Relaxed surfaces of Mg2AlScO5 (R3m)

Miller indices refer to the conventional cell with roughly a = 3.3 Å, c = 32.0 Å. A slab's termination, or an adsorbate's site, needn't be the most stable one. Unless it was free, the lattice is the bulk crystal's, which may come from another functional.

A (11-20) slab (7 Al, 14 Mg, 35 O and 7 Sc atoms), relaxed in r2SCAN:
63
Lattice="5.6175 0 0 1.8725 10.8594 0 0 0 24.6298" pbc="T T F"
O 3.652 0.879 7.32
O 3.607 4.332 7.279
Mg 5.497 0.243 7.503
O 5.626 2.649 7.531
Mg 5.458 4.952 7.486
O 5.444 6.922 7.548
O 2.071 9.164 7.537
Al 3.847 2.612 7.586
Sc 3.767 8.057 7.697
Mg 2.79 0.262 9.001
Mg 2.8 4.983 8.975
Sc 6.573 8.014 8.965
O 0.919 0.775 9.073
Al 0.939 2.636 9.062
O 2.808 2.627 9.136
O 0.925 4.51 9.057
O 2.826 6.979 9.063
O 4.73 9.123 9.064
Mg 5.636 0.172 10.697
O 3.764 0.766 10.672
Al 3.774 2.631 10.706
O 5.636 2.647 10.709
O 3.759 4.501 10.658
Mg 5.636 5.069 10.689
O 5.636 7.037 10.693
Sc 3.771 8.039 10.75
O 1.915 9.062 10.696
Mg 2.833 0.214 12.315
O 0.959 0.779 12.315
Al 0.952 2.636 12.315
O 2.84 2.643 12.315
O 0.959 4.5 12.315
Mg 2.839 5.026 12.315
O 2.853 7 12.315
Sc 6.584 8.041 12.315
O 4.695 9.096 12.315
Mg 5.636 0.172 13.932
Al 3.774 2.631 13.923
O 5.636 2.647 13.921
Mg 5.636 5.069 13.94
O 5.636 7.037 13.937
Sc 3.771 8.039 13.88
O 1.915 9.062 13.934
O 3.764 0.766 13.958
O 3.759 4.501 13.972
O 2.808 2.627 15.494
Mg 2.79 0.262 15.629
O 0.919 0.775 15.557
Al 0.939 2.636 15.568
O 0.925 4.51 15.573
O 2.826 6.979 15.567
O 4.73 9.123 15.565
Mg 2.8 4.983 15.654
Sc 6.573 8.014 15.665
Sc 3.767 8.057 16.932
Al 3.847 2.612 17.044
Mg 5.497 0.243 17.127
O 5.626 2.649 17.099
Mg 5.458 4.952 17.144
O 5.444 6.922 17.081
O 2.071 9.164 17.093
O 3.652 0.879 17.31
O 3.607 4.332 17.35

A (11-23) slab (14 Al, 28 Mg, 70 O and 14 Sc atoms), relaxed in r2SCAN with the first 48 atoms held:
126
Lattice="11.0197 0 0 0.9545 11.1944 0 0 0 26.1269" pbc="T T F"
Mg 10.257 0.065 11.103
Mg 10.735 5.662 11.103
O 10.989 1.882 11.189
O 11.466 7.479 11.189
Al 1.792 1.727 11.462
O 2.115 5.457 11.463
Al 2.269 7.324 11.462
O 2.593 11.055 11.463
O 3.62 1.571 11.736
O 4.097 7.168 11.736
Mg 4.494 5.255 11.819
Mg 4.971 10.852 11.819
O 6.43 5.09 12.109
O 6.907 10.687 12.109
Sc 7.127 1.272 12.262
Sc 7.605 6.869 12.262
O 8.319 3.049 12.416
O 8.796 8.646 12.416
Mg 10.257 2.884 12.707
Mg 10.735 8.481 12.707
O 10.989 4.701 12.793
O 11.466 10.298 12.793
O 1.638 2.679 13.067
Al 1.792 4.545 13.066
O 2.115 8.276 13.067
Al 2.269 10.143 13.066
O 3.62 4.39 13.34
O 4.097 9.987 13.34
Mg 4.017 2.476 13.423
Mg 4.494 8.074 13.423
O 5.953 2.311 13.713
O 6.43 7.909 13.713
Sc 7.127 4.09 13.865
Sc 7.605 9.688 13.865
O 7.842 0.271 14.02
O 8.319 5.868 14.02
Mg 9.78 0.106 14.311
Mg 10.257 5.703 14.311
O 10.512 1.923 14.396
O 10.989 7.52 14.396
Al 1.315 1.767 14.67
O 1.638 5.498 14.67
Al 1.792 7.364 14.67
O 2.115 11.095 14.67
O 3.142 1.611 14.944
O 3.62 7.209 14.944
Mg 4.017 5.295 15.027
Mg 4.494 10.893 15.027
O 9.17 7.121 7.61
O 9.934 11.089 7.718
O 0.638 1.93 7.838
Sc 8.941 9.404 7.82
Mg 10.936 0.133 7.919
Mg 10.915 6.166 7.923
O 1.124 7.651 7.873
O 3.115 11.004 8.31
Al 2.271 1.605 8.391
O 4.035 1.635 8.389
O 2.743 5.478 8.359
Al 2.76 7.239 8.377
O 4.527 7.356 8.353
Mg 4.834 5.398 8.647
Mg 5.39 10.919 8.581
O 7.382 10.439 8.678
O 6.749 5.161 9.018
Sc 7.817 1.137 9.123
Sc 7.978 6.688 9.177
O 8.826 2.804 9.316
Mg 10.802 2.902 9.373
O 11.393 4.831 9.405
Mg 11.405 8.521 9.534
O 9.438 8.785 9.559
O 0.983 10.338 9.586
Al 2.269 4.555 9.8
O 2.065 2.7 9.899
O 2.598 8.28 9.936
Al 2.798 10.136 9.852
Mg 4.493 2.45 10.137
O 4.12 4.344 10.149
Mg 4.948 8.063 10.147
O 4.649 9.983 10.123
O 6.434 2.158 10.401
Sc 7.565 3.962 10.543
O 6.894 7.867 10.501
Sc 8.031 9.63 10.732
O 8.304 0.206 10.82
O 8.795 5.792 10.781
O 5.968 5.148 15.313
O 6.423 10.744 15.328
Sc 7.162 6.938 15.389
Sc 6.704 1.342 15.566
O 7.855 3.147 15.712
O 8.308 8.637 15.651
Mg 9.82 2.935 16.029
O 10.477 4.784 16.031
Mg 10.265 8.542 15.985
O 10.973 10.324 15.952
O 1.172 2.719 16.24
O 1.663 8.317 16.224
Al 1.309 4.574 16.287
Al 1.774 10.187 16.285
O 3.154 4.425 16.559
O 3.617 10.071 16.565
Mg 3.505 2.491 16.708
Mg 3.919 8.165 16.683
O 5.461 2.469 16.787
O 5.883 7.796 16.757
Sc 6.453 4.125 16.966
Sc 7.128 9.891 17.015
O 7.528 0.172 17.099
Mg 9.458 0.245 17.49
Mg 9.885 5.876 17.534
O 7.861 5.974 17.488
Al 0.877 1.611 17.747
Al 1.323 7.335 17.744
O 10.18 2.069 17.778
O 1.191 5.544 17.81
O 10.61 7.667 17.761
O 1.495 11.063 17.81
O 2.584 1.57 18.22
Mg 3.343 5.471 18.178
Mg 4.218 10.895 18.242
O 3.006 7.393 18.291
O 5.312 5.321 18.4
Sc 6.344 6.923 18.383
O 5.867 9.869 18.507

A (11-20) slab (11 Al, 22 Mg, 55 O and 11 Sc atoms), relaxed in r2SCAN with the first 27 atoms held:
99
Lattice="5.6175 0 0 1.8725 10.8594 0 0 0 31.1163" pbc="T T F"
Mg 5.617 0.195 13.937
O 3.745 0.776 13.937
Al 3.745 2.625 13.937
O 5.617 2.631 13.937
O 3.745 4.48 13.937
Mg 5.617 5.045 13.937
O 5.617 7.009 13.937
Sc 3.745 8.04 13.937
O 1.872 9.088 13.937
Mg 2.809 0.195 15.558
O 0.936 0.776 15.558
Al 0.936 2.625 15.558
O 2.809 2.631 15.558
O 0.936 4.48 15.558
Mg 2.809 5.045 15.558
O 2.809 7.009 15.558
Sc 6.554 8.04 15.558
O 4.681 9.088 15.558
Mg 5.617 0.195 17.18
O 3.745 0.776 17.18
Al 3.745 2.625 17.18
O 5.617 2.631 17.18
O 3.745 4.48 17.18
Mg 5.617 5.045 17.18
O 5.617 7.009 17.18
Sc 3.745 8.04 17.18
O 1.872 9.088 17.18
O 3.625 0.87 7.317
O 3.581 4.324 7.277
Mg 5.47 0.235 7.502
O 5.599 2.64 7.529
Mg 5.432 4.943 7.483
O 2.043 9.154 7.539
Al 3.82 2.603 7.583
O 5.419 6.913 7.551
Sc 3.741 8.047 7.705
Mg 2.764 0.252 8.997
Mg 2.773 4.975 8.97
Sc 6.547 8.007 8.96
O 0.893 0.767 9.071
Al 0.912 2.628 9.06
O 2.78 2.619 9.133
O 0.897 4.502 9.055
O 2.797 6.97 9.067
O 4.706 9.115 9.067
O 3.732 4.492 10.65
Mg 5.61 0.166 10.695
O 3.739 0.76 10.664
Al 3.746 2.623 10.705
O 5.609 2.64 10.709
Mg 5.609 5.059 10.688
O 5.61 7.026 10.695
O 1.887 9.057 10.695
Sc 3.745 8.032 10.77
Mg 2.809 0.205 12.301
O 0.934 0.774 12.312
Al 0.93 2.627 12.31
O 2.811 2.633 12.315
O 0.935 4.486 12.312
Mg 2.812 5.028 12.295
O 2.818 6.999 12.32
Sc 6.555 8.036 12.296
O 4.675 9.091 12.316
Mg 2.809 0.205 18.815
O 0.934 0.774 18.805
Al 0.93 2.627 18.806
O 2.811 2.633 18.801
O 0.935 4.486 18.804
Mg 2.812 5.028 18.821
O 2.818 6.999 18.796
Sc 6.555 8.036 18.821
O 4.675 9.091 18.801
Sc 3.745 8.032 20.346
Mg 5.61 0.166 20.422
Al 3.746 2.623 20.411
O 5.609 2.64 20.408
Mg 5.609 5.059 20.429
O 5.61 7.026 20.421
O 1.887 9.057 20.421
O 3.739 0.76 20.452
O 3.732 4.492 20.466
O 0.893 0.767 22.045
O 2.78 2.619 21.983
O 2.797 6.97 22.049
O 4.706 9.115 22.049
Mg 2.764 0.252 22.12
Al 0.912 2.628 22.057
O 0.897 4.502 22.061
Mg 2.773 4.975 22.146
Sc 6.547 8.007 22.156
Sc 3.741 8.047 23.411
Al 3.82 2.603 23.533
Mg 5.47 0.235 23.615
O 5.599 2.64 23.587
Mg 5.432 4.943 23.634
O 5.419 6.913 23.565
O 2.043 9.154 23.577
O 3.625 0.87 23.8
O 3.581 4.324 23.84
